Relaxed structures from a DFT study of O at the coincidence interface of Cu(111) with O-terminated α-Al2O3(0001)

They can include metastable forms and reference structures, such as a clean host or a free molecule. Learned potentials proposed many of the starting structures, and made any amorphous part.

A slab (Al32Cu90O61), relaxed in r2SCAN with the first 33 atoms held:
183
Lattice="8.8491 2.1896 0 -6.3208 6.5688 0 0 0 36.83" pbc="T T F"
Al 1.896 1.819 15.084
Al 6.302 2.927 15.069
Al -1.266 5.081 15.069
Al 3.181 6.208 15.069
Al -0.605 2.545 15.293
Al 3.775 3.622 15.293
Al -3.803 5.859 15.293
Al 0.632 6.928 15.314
O 2.903 0.744 16.211
O 0.462 1.484 16.211
O 2.323 3.228 16.211
O 4.885 2.6 16.274
O -0.275 4.017 16.274
O 6.787 4.305 16.273
O -2.702 4.812 16.273
O 4.131 5.099 16.273
O 3.607 7.599 16.274
O 7.2 1.836 16.356
O 1.787 5.976 16.356
O -0.77 6.404 16.356
Cu 5.689 5.469 17.374
Cu 0.541 5.309 17.663
Cu 2.08 7.659 17.663
Cu -0.724 7.817 17.663
Cu 7.022 3.241 17.867
Cu 3.093 5.428 17.867
Cu -1.898 5.547 17.867
Cu 0.682 1.07 17.967
Cu 3.152 1.141 17.967
Cu -0.692 3.242 17.968
Cu 1.855 3.245 17.967
Cu 4.423 3.349 17.968
Cu -4.363 5.435 17.968
O -3.718 4.334 6.498
O 4.138 5.763 7.091
O -0.111 5.979 7.246
O 0.677 1.385 7.349
O -0.789 3.369 7.272
O 3.117 3.211 7.376
O 1.3 5.551 7.427
O -4.463 6.942 7.357
O 0.825 8.274 7.449
O -1.96 2.461 7.488
O 4.543 2.614 7.468
O -2.943 5.09 7.49
Al 6.335 3.03 8.122
Al 2.84 6.123 8.248
Al 2.048 1.954 8.284
Al -1.262 4.922 8.252
Al 0.494 7.05 8.675
Al -0.567 2.43 8.819
Al -3.872 5.898 8.85
Al 3.883 3.585 8.969
O 0.989 2.91 9.517
O -2.222 6.159 9.515
O 2.163 7.228 9.52
O 5.42 4.006 9.583
O 2.784 4.835 9.562
O 4.498 6.565 9.631
O 5.855 1.594 9.674
O 3.26 2.112 9.69
O 7.698 3.22 9.66
O -1.606 3.739 9.666
O 0.093 5.467 9.655
O 1.492 0.487 9.776
Al -3.138 3.328 10.53
Al 1.254 4.404 10.527
Al -1.887 7.624 10.58
Al 2.509 8.733 10.559
Al 6.323 2.909 10.941
Al -1.232 5.105 10.945
Al 3.184 6.214 10.945
Al 1.89 1.796 11.012
O -2.187 2.271 11.835
O 4.815 2.453 11.843
O 2.251 3.375 11.804
O -0.086 4.031 11.837
O -2.766 4.653 11.816
O 4.327 5.122 11.806
O 1.668 5.741 11.813
O 1.156 8.4 11.842
O 0.368 1.359 11.855
O -0.919 6.632 11.86
O -3.247 7.306 11.862
O 3.488 7.73 11.853
Al -0.641 2.555 12.737
Al 3.795 3.647 12.731
Al -3.796 5.828 12.739
Al 0.637 6.923 12.738
Al 8.843 2.192 13.208
Al 1.269 4.367 13.193
Al 5.692 5.463 13.181
Al -1.899 7.656 13.216
O 3.371 2.294 14.024
O 0.75 2.866 14.025
O -1.606 3.583 14.047
O -4.197 4.47 14.043
O 2.824 4.699 14.038
O -4.758 6.869 14.027
O -1.065 1.185 14.055
O 5.17 3.974 14.052
O 0.236 5.565 14.072
O -2.396 6.144 14.059
O 2.011 7.26 14.08
O -0.345 7.955 14.082
Cu 0.633 6.925 19.709
Cu -1.931 2.522 19.891
Cu 5.696 2.528 19.897
Cu 8.22 2.514 19.904
Cu -3.123 4.722 19.893
Cu -0.619 4.752 19.898
Cu 1.869 4.752 19.908
Cu 4.419 4.78 19.893
Cu -1.867 6.945 19.905
Cu 3.142 6.93 19.903
Cu 0.62 2.538 19.976
Cu 3.158 2.567 19.978
Cu -4.41 6.92 19.978
Cu 6.944 1.792 21.939
Cu -0.612 6.19 21.947
Cu -0.648 1.797 21.978
Cu 1.896 1.815 22.018
Cu 4.426 1.81 21.987
Cu -1.889 3.99 21.952
Cu 0.634 4.006 21.989
Cu 3.155 4.029 21.992
Cu 5.673 3.998 21.951
Cu -5.696 6.193 21.994
Cu -3.14 6.188 21.985
Cu 1.885 6.209 21.953
Cu 4.429 6.208 21.959
Cu -0.635 3.267 24.028
Cu 4.425 3.266 24.035
Cu 6.942 3.26 24.016
Cu -1.897 5.448 24.024
Cu -4.435 5.467 24.038
Cu 0.639 5.456 24.046
Cu 3.159 5.479 24.043
Cu 5.683 5.456 24.014
Cu -0.635 7.629 24.029
Cu 1.879 7.65 24.046
Cu 0.623 1.088 24.051
Cu 3.159 1.076 24.051
Cu 1.904 3.28 24.054
Cu -1.902 2.532 26.068
Cu 3.175 2.529 26.11
Cu 5.701 2.501 26.078
Cu 8.219 2.549 26.098
Cu 0.64 2.571 26.094
Cu -3.201 4.719 26.075
Cu -0.652 4.731 26.09
Cu 1.911 4.73 26.13
Cu 4.42 4.708 26.083
Cu -4.441 6.936 26.111
Cu -1.918 6.893 26.104
Cu 0.617 6.899 26.128
Cu 3.142 6.933 26.126
Cu -0.592 1.88 28.12
Cu 5.727 3.914 28.095
Cu -1.994 3.991 28.101
Cu 4.468 1.751 28.161
Cu 7.056 1.822 28.163
Cu 1.902 1.867 28.168
Cu 3.184 3.931 28.2
Cu 0.551 4.086 28.16
Cu -3.246 6.15 28.16
Cu 4.371 6.064 28.151
Cu -5.669 6.221 28.2
Cu -0.707 6.187 28.196
Cu 1.883 6.18 28.178
Cu 1.654 0.669 30.239
Cu 5.948 1.674 30.229
Cu 3.516 2.513 30.233
Cu 1.162 3.174 30.231
Cu -4.064 4.874 30.229
Cu 2.885 5.152 30.23
Cu 0.469 5.774 30.231
Cu -2.119 6.541 30.237
Cu 2.224 7.57 30.232
Cu -0.93 1.162 30.371
Cu -1.27 4.069 30.372
Cu 5.225 4.493 30.353
O -1.95 2.516 31.151

A slab (Al32Cu90O60), relaxed in r2SCAN with the first 33 atoms held:
182
Lattice="8.8491 2.1896 0 -6.3208 6.5688 0 0 0 36.83" pbc="T T F"
Al 1.896 1.819 15.084
Al 6.302 2.927 15.069
Al -1.266 5.081 15.069
Al 3.181 6.208 15.069
Al -0.605 2.545 15.293
Al 3.775 3.622 15.293
Al -3.803 5.859 15.293
Al 0.632 6.928 15.314
O 2.903 0.744 16.211
O 0.462 1.484 16.211
O 2.323 3.228 16.211
O 4.885 2.6 16.274
O -0.275 4.017 16.274
O 6.787 4.305 16.273
O -2.702 4.812 16.273
O 4.131 5.099 16.273
O 3.607 7.599 16.274
O 7.2 1.836 16.356
O 1.787 5.976 16.356
O -0.77 6.404 16.356
Cu 5.689 5.469 17.374
Cu 0.541 5.309 17.663
Cu 2.08 7.659 17.663
Cu -0.724 7.817 17.663
Cu 7.022 3.241 17.867
Cu 3.093 5.428 17.867
Cu -1.898 5.547 17.867
Cu 0.682 1.07 17.967
Cu 3.152 1.141 17.967
Cu -0.692 3.242 17.968
Cu 1.855 3.245 17.967
Cu 4.423 3.349 17.968
Cu -4.363 5.435 17.968
O -3.718 4.334 6.498
O 4.138 5.763 7.091
O -0.112 5.979 7.245
O 0.677 1.385 7.349
O -0.789 3.369 7.272
O 3.117 3.211 7.376
O 1.299 5.551 7.427
O -4.463 6.942 7.357
O 0.825 8.274 7.449
O -1.96 2.461 7.487
O 4.543 2.614 7.468
O -2.944 5.09 7.489
Al 6.335 3.03 8.122
Al 2.84 6.123 8.248
Al 2.048 1.954 8.283
Al -1.262 4.922 8.252
Al 0.494 7.05 8.675
Al -0.567 2.43 8.819
Al -3.872 5.898 8.849
Al 3.883 3.585 8.968
O 0.989 2.91 9.516
O -2.222 6.159 9.515
O 2.163 7.228 9.519
O 5.421 4.006 9.583
O 2.784 4.835 9.562
O 4.498 6.565 9.631
O 5.854 1.594 9.674
O 3.26 2.112 9.69
O 7.698 3.22 9.66
O -1.606 3.739 9.665
O 0.093 5.467 9.655
O 1.492 0.487 9.776
Al -3.138 3.328 10.53
Al 1.254 4.404 10.527
Al -1.887 7.624 10.58
Al 2.509 8.733 10.559
Al 6.323 2.909 10.941
Al -1.232 5.105 10.945
Al 3.184 6.213 10.945
Al 1.89 1.796 11.012
O -2.187 2.271 11.835
O 4.815 2.453 11.843
O 2.251 3.375 11.804
O -0.086 4.031 11.837
O -2.766 4.653 11.816
O 4.327 5.122 11.806
O 1.668 5.741 11.812
O 1.156 8.4 11.842
O 0.368 1.359 11.855
O -0.919 6.632 11.86
O -3.247 7.306 11.862
O 3.488 7.73 11.853
Al -0.641 2.555 12.737
Al 3.795 3.647 12.731
Al -3.796 5.828 12.739
Al 0.637 6.923 12.738
Al 8.843 2.192 13.208
Al 1.269 4.367 13.193
Al 5.692 5.463 13.181
Al -1.899 7.656 13.215
O 3.371 2.294 14.024
O 0.75 2.866 14.025
O -1.606 3.583 14.047
O -4.197 4.47 14.043
O 2.824 4.699 14.038
O -4.758 6.869 14.027
O -1.065 1.185 14.055
O 5.17 3.974 14.052
O 0.236 5.565 14.072
O -2.396 6.144 14.059
O 2.011 7.26 14.08
O -0.345 7.955 14.082
Cu 0.63 6.923 19.707
Cu -1.933 2.52 19.891
Cu 5.693 2.526 19.897
Cu 8.217 2.512 19.902
Cu -3.125 4.719 19.895
Cu -0.622 4.748 19.901
Cu 1.864 4.749 19.907
Cu 4.415 4.777 19.896
Cu -1.87 6.943 19.906
Cu 3.138 6.927 19.9
Cu 0.617 2.535 19.977
Cu 3.156 2.564 19.978
Cu -4.41 6.919 19.978
Cu 6.939 1.786 21.935
Cu -0.619 6.184 21.944
Cu 1.876 6.201 21.946
Cu -0.653 1.789 21.98
Cu 1.893 1.809 22.02
Cu 4.422 1.805 21.988
Cu -1.894 3.982 21.957
Cu 0.628 3.997 21.994
Cu 3.148 4.021 21.992
Cu 5.667 3.994 21.953
Cu -5.698 6.186 21.986
Cu -3.144 6.18 21.987
Cu 4.421 6.201 21.96
Cu 0.621 1.077 24.046
Cu -0.645 3.252 24.037
Cu 4.412 3.264 24.038
Cu 6.93 3.252 24.014
Cu -1.901 5.437 24.029
Cu 0.622 5.445 24.042
Cu -4.439 5.459 24.038
Cu 3.14 5.47 24.039
Cu 5.667 5.452 24.02
Cu -0.641 7.624 24.025
Cu 1.875 7.644 24.031
Cu 3.159 1.069 24.052
Cu 1.895 3.268 24.063
Cu -1.941 2.524 26.07
Cu 0.625 2.543 26.108
Cu 3.168 2.516 26.12
Cu 5.683 2.494 26.075
Cu 8.213 2.547 26.08
Cu -3.201 4.717 26.089
Cu -0.664 4.697 26.11
Cu 1.88 4.717 26.129
Cu 4.386 4.714 26.092
Cu -4.428 6.921 26.104
Cu -1.904 6.877 26.099
Cu 0.625 6.887 26.101
Cu 3.136 6.928 26.112
Cu 7.043 1.789 28.114
Cu -0.703 1.885 28.109
Cu 5.616 3.886 28.099
Cu 4.469 1.7 28.169
Cu 1.873 1.832 28.171
Cu 3.115 3.919 28.188
Cu -2.032 3.971 28.156
Cu 0.566 4.029 28.189
Cu 4.362 6.133 28.161
Cu -3.188 6.166 28.179
Cu -0.619 6.152 28.166
Cu 1.929 6.174 28.189
Cu -5.664 6.261 28.169
Cu 1.997 0.568 30.223
Cu 1.501 3.18 30.236
Cu -0.944 3.845 30.248
Cu -3.497 4.716 30.215
Cu 3.318 5.176 30.228
Cu 0.704 5.733 30.227
Cu -1.81 6.629 30.218
Cu 2.488 7.543 30.242
Cu -0.457 1.254 30.339
Cu 6.304 1.839 30.325
Cu 3.945 2.699 30.251
Cu 5.946 4.448 30.337
